Relaxed structures: Fm-3m NbN(100) on Fd-3m C(100)

5 cells of NbN(100) on 8 of C(100), with [031] along [001]; the film is strained by +2.2% and +2.2% in the plane and −0.5% along its normal. The learned potential PET-MAD placed the film on the substrate, for up to three pairs of terminations. DFT then relaxed up to 6 Å on each side of the interface, with the rest of the substrate held and the rest of the film rigid, and the same atoms of each slab alone.

The strained slab of Fm-3m NbN(100) alone (30 N and 30 Nb atoms), relaxed in r2SCAN+rVV10:
60
Lattice="5.0329 5.0329 0 -5.0329 5.0329 0 0 0 25.6" pbc="T T F"
N -0.664 7.913 7.129
N -1.724 4.917 7.22
N 2.282 6.821 7.165
N 0.315 0.873 7.283
N 1.248 3.887 7.26
Nb -0.836 2.842 7.494
Nb -3.656 3.846 7.492
Nb 3.338 4.778 7.482
Nb 0.264 5.943 7.457
Nb -2.69 6.991 7.504
Nb 2.356 7.069 9.413
Nb -0.874 7.927 9.413
Nb 0.169 0.864 9.475
Nb 1.457 3.808 9.473
Nb -1.773 4.737 9.474
N 0.29 5.901 9.477
N -0.584 2.899 9.588
N -3.897 3.915 9.568
N 3.251 5.01 9.579
N -2.793 6.732 9.576
N 2.349 6.744 11.619
N -0.591 7.913 11.629
N 0.261 0.848 11.746
N 1.095 3.902 11.668
N -1.702 5.051 11.676
Nb -0.958 2.932 11.77
Nb -3.553 3.804 11.752
Nb 3.21 4.629 11.771
Nb 0.364 6.007 11.769
Nb -2.713 7.086 11.758
Nb 0.242 0.843 13.874
N -0.765 2.856 13.874
N -3.785 3.863 13.874
Nb 1.248 3.863 13.874
Nb -1.771 4.869 13.874
N 3.261 4.869 13.874
N 0.242 5.876 13.874
N -2.778 6.883 13.874
Nb 2.255 6.883 13.874
Nb -0.765 7.889 13.874
N 0.251 0.856 16.025
N 1.258 3.875 16.025
N -1.762 4.882 16.025
N 2.264 6.895 16.025
N -0.756 7.902 16.025
Nb -0.757 2.868 16.184
Nb -3.777 3.875 16.184
Nb 3.269 4.882 16.184
Nb 0.249 5.888 16.184
Nb -2.771 6.895 16.184
Nb 0.243 0.849 18.102
Nb 1.25 3.869 18.102
Nb -1.77 4.875 18.102
Nb 2.257 6.888 18.102
Nb -0.763 7.895 18.102
N -0.759 2.862 18.368
N -3.779 3.869 18.368
N 3.267 4.875 18.368
N 0.247 5.882 18.368
N -2.772 6.889 18.368
